Relaxed crystal structures

Li3N (R3m), relaxed in r2SCAN:
{"group": "R3m", "cell": {"a": 3.487, "c": 29.184}, "sites": [["N", "3a", 0, 0, 0], ["N", "3a", 0, 0, 0.2246], ["N", "3a", 0, 0, 0.7839], ["Li", "3a", 0, 0, 0.0768], ["Li", "3a", 0, 0, 0.1523], ["Li", "3a", 0, 0, 0.2936], ["Li", "3a", 0, 0, 0.3648], ["Li", "3a", 0, 0, 0.452], ["Li", "3a", 0, 0, 0.5573], ["Li", "3a", 0, 0, 0.668], ["Li", "3a", 0, 0, 0.8541], ["Li", "3a", 0, 0, 0.9281]]}

Li3N (R-3m), relaxed in r2SCAN:
{"group": "R-3m", "cell": {"a": 3.478, "c": 30.634}, "sites": [["N", "3a", 0, 0, 0], ["N", "6c", 0, 0, 0.2151], ["Li", "6c", 0, 0, 0.0617], ["Li", "6c", 0, 0, 0.1378], ["Li", "6c", 0, 0, 0.3223], ["Li", "6c", 0, 0, 0.4315], ["Li", "3b", 0, 0, 0.5]]}

Li3N (R3m), relaxed in r2SCAN:
{"group": "R3m", "cell": {"a": 3.501, "c": 47.908}, "sites": [["N", "3a", 0, 0, 0], ["N", "3a", 0, 0, 0.1362], ["N", "3a", 0, 0, 0.2672], ["N", "3a", 0, 0, 0.7375], ["N", "3a", 0, 0, 0.8685], ["Li", "3a", 0, 0, 0.0465], ["Li", "3a", 0, 0, 0.0925], ["Li", "3a", 0, 0, 0.179], ["Li", "3a", 0, 0, 0.2241], ["Li", "3a", 0, 0, 0.3093], ["Li", "3a", 0, 0, 0.3527], ["Li", "3a", 0, 0, 0.4054], ["Li", "3a", 0, 0, 0.4694], ["Li", "3a", 0, 0, 0.5349], ["Li", "3a", 0, 0, 0.6004], ["Li", "3a", 0, 0, 0.6677], ["Li", "3a", 0, 0, 0.7804], ["Li", "3a", 0, 0, 0.8253], ["Li", "3a", 0, 0, 0.9113], ["Li", "3a", 0, 0, 0.9565]]}

Li5ON (P63/mmc), relaxed in r2SCAN:
{"group": "P6_3/mmc", "cell": {"a": 3.4, "c": 11.666}, "sites": [["O", "2a", 0, 0, 0], ["N", "2c", "1/3", "2/3", 0.25], ["Li", "2d", "1/3", "2/3", 0.75], ["Li", "4e", 0, 0, 0.1611], ["Li", "4f", "1/3", "2/3", 0.0587]]}

Li5ON (R-3m), relaxed in r2SCAN:
{"group": "R-3m", "cell": {"a": 3.408, "c": 34.644}, "sites": [["N", "6c", 0, 0, 0.1208], ["O", "6c", 0, 0, 0.2963], ["Li", "6c", 0, 0, 0.0569], ["Li", "6c", 0, 0, 0.181], ["Li", "6c", 0, 0, 0.2419], ["Li", "6c", 0, 0, 0.3521], ["Li", "6c", 0, 0, 0.4543]]}

Li5ON (P3m1), relaxed in r2SCAN:
{"group": "P3m1", "cell": {"a": 3.364, "c": 6.141}, "sites": [["N", "1b", "1/3", "2/3", 0], ["O", "1c", "2/3", "1/3", 0.468], ["Li", "1a", 0, 0, -0.0068], ["Li", "1c", "2/3", "1/3", 0.1485], ["Li", "1c", "2/3", "1/3", 0.7967], ["Li", "1b", "1/3", "2/3", 0.3445], ["Li", "1a", 0, 0, 0.5421]]}

Li5ON (Imm2), relaxed in r2SCAN:
{"group": "Imm2", "cell": {"a": 3.55, "b": 7.43, "c": 6.048}, "sites": [["N", "2a", 0, 0, 0], ["O", "2b", 0, 0.5, -0.042], ["Li", "2b", 0, 0.5, 0.6385], ["Li", "2b", 0, 0.5, 0.2723], ["Li", "2a", 0, 0, 0.3607], ["Li", "4d", 0, 0.2513, -0.0334]]}
